Relaxed crystal structures

Sc2V5O8 (Immm), relaxed in HSE06:
{"group": "Immm", "cell": {"a": 6.162, "b": 6.013, "c": 8.646}, "sites": [["Sc", "2a", 0, 0, 0], ["Sc", "2b", 0, 0.5, 0.5], ["V", "2d", 0.5, 0, 0.5], ["V", "8k", 0.25, 0.25, 0.25], ["O", "4i", 0, 0, 0.2383], ["O", "4j", 0.5, 0, 0.2481], ["O", "8n", 0.2442, 0.2378, 0]]}

Mg6V2O9 (P-31m), relaxed in HSE06:
{"group": "P-31m", "cell": {"a": 5.132, "c": 7.224}, "sites": [["V", "2c", "1/3", "2/3", 0], ["Mg", "6k", 0.673, 0, 0.3317], ["O", "6k", 0.3604, 0, 0.1672], ["O", "1b", 0, 0, 0.5], ["O", "2d", "1/3", "2/3", 0.5]]}

Sc2V6O9 (C2/m), relaxed in HSE06:
{"group": "C2/m", "cell": {"a": 5.124, "b": 9.368, "c": 7.463, "beta": 91.73}, "sites": [["Sc", "4g", 0, 0.3368, 0], ["V", "4i", 0.3251, 0, 0.3282], ["V", "8j", 0.1525, 0.1639, 0.6677], ["O", "2c", 0, 0, 0.5], ["O", "4h", 0, 0.3352, 0.5], ["O", "4i", 0.3461, 0, 0.8318], ["O", "8j", 0.1807, 0.1784, 0.1677]]}

Sc2V3O6 (C2/m), relaxed in HSE06:
{"group": "C2/m", "cell": {"a": 5.35, "b": 9.067, "c": 5.231, "beta": 109.27}, "sites": [["Sc", "4g", 0, 0.1695, 0], ["V", "2c", 0, 0, 0.5], ["V", "4h", 0, 0.3461, 0.5], ["O", "4i", 0.2271, 0, 0.2456], ["O", "8j", 0.2647, 0.3215, 0.2569]]}

Sc2VO4 (P-1), relaxed in r2SCAN:
{"group": "P-1", "cell": {"a": 5.323, "b": 5.338, "c": 9.881, "alpha": 95.43, "beta": 95.03, "gamma": 121}, "sites": [["Sc", "2i", 0.3475, 0.6778, 0.0396], ["Sc", "2i", 0.0774, 0.0788, 0.2283], ["Sc", "2i", 0.7616, 0.4242, 0.2632], ["V", "1h", 0.5, 0.5, 0.5], ["V", "2i", 0.8072, 0.1442, 0.4974], ["O", "2i", 0.4026, 0.3697, 0.1227], ["O", "2i", 0.7182, 0.0756, 0.1224], ["O", "2i", 0.0119, 0.6856, 0.122], ["O", "2i", 0.4514, 0.1386, 0.3731], ["O", "2i", 0.8206, 0.8033, 0.3786], ["O", "2i", 0.1133, 0.4358, 0.3789]]}

V3(PO4)2 (P21/c), relaxed in r2SCAN:
{"group": "P2_1/c", "cell": {"a": 6.013, "b": 4.811, "c": 10.337, "beta": 88.63}, "sites": [["V", "2a", 0, 0, 0], ["V", "4e", 0.2543, 0.9886, 0.2729], ["P", "4e", 0.2506, 0.4239, 0.095], ["O", "4e", 0.2313, 0.7398, 0.1007], ["O", "4e", 0.2436, 0.1874, 0.4557], ["O", "4e", 0.0423, 0.2726, 0.1623], ["O", "4e", 0.446, 0.3077, 0.1707]]}

V3(PO4)2 (P21/c), relaxed in HSE06:
{"group": "P2_1/c", "cell": {"a": 6.037, "b": 4.817, "c": 10.408, "beta": 89.07}, "sites": [["V", "2a", 0, 0, 0], ["V", "4e", 0.255, 0.9898, 0.2741], ["P", "4e", 0.2481, 0.4243, 0.0961], ["O", "4e", 0.228, 0.7391, 0.1028], ["O", "4e", 0.2418, 0.185, 0.4577], ["O", "4e", 0.0419, 0.2722, 0.1615], ["O", "4e", 0.4433, 0.3098, 0.1715]]}

V3(PO4)2 (P4332), relaxed in r2SCAN:
{"group": "P4_332", "cell": {"a": 8.113}, "sites": [["P", "8c", -0.0033, -0.0033, -0.0033], ["V", "12d", 0.125, 0.3672, 0.8828], ["O", "8c", 0.3661, 0.3661, 0.3661], ["O", "24e", 0.1102, 0.8853, 0.0994]]}

V3(PO4)2 (P4332), relaxed in HSE06:
{"group": "P4_332", "cell": {"a": 8.133}, "sites": [["P", "8c", -0.0049, -0.0049, -0.0049], ["V", "12d", 0.125, 0.3653, 0.8847], ["O", "8c", 0.3673, 0.3673, 0.3673], ["O", "24e", 0.1086, 0.8847, 0.0974]]}

V3(PO4)2 (P21/c), relaxed in HSE06:
{"group": "P2_1/n", "cell": {"a": 7.705, "b": 8.34, "c": 5.255, "beta": 90.82}, "sites": [["V", "4e", 0.6098, 0.1432, 0.1103], ["V", "2d", 0, 0, 0.5], ["P", "4e", 0.1962, 0.1979, 0.0357], ["O", "4e", 0.0661, 0.1473, 0.8249], ["O", "4e", 0.1106, 0.2004, 0.2957], ["O", "4e", 0.2563, 0.3674, 0.9538], ["O", "4e", 0.3518, 0.0832, 0.0399]]}

V3(PO4)2 (R-3m), relaxed in HSE06:
{"group": "R-3m", "cell": {"a": 5.845, "c": 13.52}, "sites": [["V", "9d", 0.5, 0, 0.5], ["P", "6c", 0, 0, 0.3805], ["O", "6c", 0, 0, 0.2635], ["O", "18h", 0.8555, 0.1445, 0.4147]]}
